Relaxed structures: Pt(001) on HfO2(001) (baddeleyite structure)

The metal film is strained to fit the substrate, and the learned potential PET-MAD placed it. DFT then relaxed the substrate's upper half and the film's two nearest planes, with the rest of the film rigid.

The substrate's slab alone (32 Hf and 64 O atoms), relaxed in r2SCAN+rVV10:
96
Lattice="10.1846 0 0 0 10.3677 0 0 0 28.4951" pbc="T T F"
O 1.488 1.514 5.5
O 6.58 1.514 5.5
O 1.488 6.698 5.5
O 6.58 6.698 5.5
O 3.795 4.166 5.854
O 8.887 4.166 5.854
O 3.795 9.35 5.854
O 8.887 9.35 5.854
Hf 0.268 0.239 6.414
Hf 5.36 0.239 6.414
Hf 0.268 5.423 6.414
Hf 5.36 5.423 6.414
Hf 2.623 2.763 6.657
Hf 7.715 2.763 6.657
Hf 2.623 7.946 6.657
Hf 7.715 7.946 6.657
O 4.128 1.546 7.155
O 9.22 1.546 7.155
O 4.128 6.729 7.155
O 9.22 6.729 7.155
O 1.038 3.871 7.583
O 6.131 3.871 7.583
O 1.038 9.055 7.583
O 6.131 9.055 7.583
O 1.408 1.202 8.057
O 6.501 1.202 8.057
O 1.408 6.386 8.057
O 6.501 6.386 8.057
O 3.356 3.508 8.587
O 8.449 3.508 8.587
O 3.356 8.692 8.587
O 8.449 8.692 8.587
Hf 5.029 2.372 8.974
Hf 10.122 2.372 8.974
Hf 5.029 7.555 8.974
Hf 10.122 7.555 8.974
Hf 2.172 4.947 9.362
Hf 7.265 4.947 9.362
Hf 2.172 10.131 9.362
Hf 7.265 10.131 9.362
O 3.828 0.927 9.732
O 8.92 0.927 9.732
O 3.828 6.111 9.732
O 8.92 6.111 9.732
O 0.587 3.844 10.377
O 5.68 3.844 10.377
O 0.587 9.028 10.377
O 5.68 9.028 10.377
O 1.056 1.32 10.68
O 6.148 1.32 10.68
O 1.056 6.504 10.68
O 6.148 6.504 10.68
O 2.944 4.243 11.218
O 8.037 4.243 11.218
O 2.944 9.427 11.218
O 8.037 9.427 11.218
Hf 4.582 0.235 11.625
Hf 9.674 0.235 11.625
Hf 4.582 5.419 11.625
Hf 9.674 5.419 11.625
Hf 1.735 2.82 12.008
Hf 6.827 2.82 12.008
Hf 1.735 8.004 12.008
Hf 6.827 8.004 12.008
O 3.397 1.668 12.402
O 8.489 1.668 12.402
O 3.397 6.852 12.402
O 8.49 6.852 12.402
O 0.267 3.987 12.916
O 5.359 3.987 12.916
O 0.267 9.171 12.916
O 5.359 9.171 12.916
O 0.622 1.321 13.426
O 5.715 1.321 13.426
O 0.622 6.504 13.426
O 5.715 6.504 13.426
O 2.643 3.656 13.817
O 7.735 3.656 13.817
O 2.643 8.84 13.817
O 7.735 8.84 13.817
Hf 4.135 2.424 14.332
Hf 9.227 2.424 14.332
Hf 4.135 7.608 14.332
Hf 9.227 7.608 14.332
Hf 1.404 4.953 14.572
Hf 6.496 4.953 14.572
Hf 1.404 10.137 14.572
Hf 6.496 10.137 14.572
O 2.962 1.029 15.141
O 8.054 1.029 15.141
O 2.962 6.213 15.141
O 8.054 6.213 15.141
O 0.181 3.678 15.48
O 5.274 3.678 15.48
O 0.181 8.862 15.48
O 5.274 8.862 15.48

The strained film alone (52 Pt atoms), relaxed in r2SCAN+rVV10:
52
Lattice="10.1846 0 0 0 10.3677 0 0 0 28.4951" pbc="T T F"
Pt 2.373 0.566 17.913
Pt 6.29 1.363 17.913
Pt 0.022 2.161 17.913
Pt 3.94 2.958 17.913
Pt 7.857 3.756 17.913
Pt 1.589 4.553 17.913
Pt 5.506 5.351 17.913
Pt 9.424 6.148 17.913
Pt 3.156 6.946 17.913
Pt 7.073 7.743 17.913
Pt 0.806 8.541 17.913
Pt 4.723 9.338 17.913
Pt 8.64 10.136 17.913
Pt 0.415 0.168 19.734
Pt 4.332 0.966 19.734
Pt 8.249 1.763 19.734
Pt 1.982 2.561 19.734
Pt 5.899 3.358 19.734
Pt 9.816 4.156 19.734
Pt 3.549 4.953 19.734
Pt 7.466 5.751 19.734
Pt 1.199 6.548 19.734
Pt 5.116 7.346 19.734
Pt 9.033 8.143 19.734
Pt 2.765 8.941 19.734
Pt 6.683 9.739 19.734
Pt 2.376 0.57 21.573
Pt 6.293 1.368 21.573
Pt 0.026 2.165 21.573
Pt 3.943 2.963 21.573
Pt 7.86 3.76 21.573
Pt 1.592 4.558 21.573
Pt 5.51 5.355 21.573
Pt 9.427 6.153 21.573
Pt 3.159 6.95 21.573
Pt 7.076 7.748 21.573
Pt 0.809 8.545 21.573
Pt 4.726 9.343 21.573
Pt 8.643 10.14 21.573
Pt 0.417 0.171 23.536
Pt 4.334 0.969 23.536
Pt 8.252 1.766 23.536
Pt 1.984 2.564 23.536
Pt 5.901 3.361 23.536
Pt 9.818 4.159 23.536
Pt 3.551 4.957 23.536
Pt 7.468 5.754 23.536
Pt 1.201 6.551 23.536
Pt 5.118 7.349 23.536
Pt 9.035 8.146 23.536
Pt 2.768 8.944 23.536
Pt 6.685 9.742 23.536
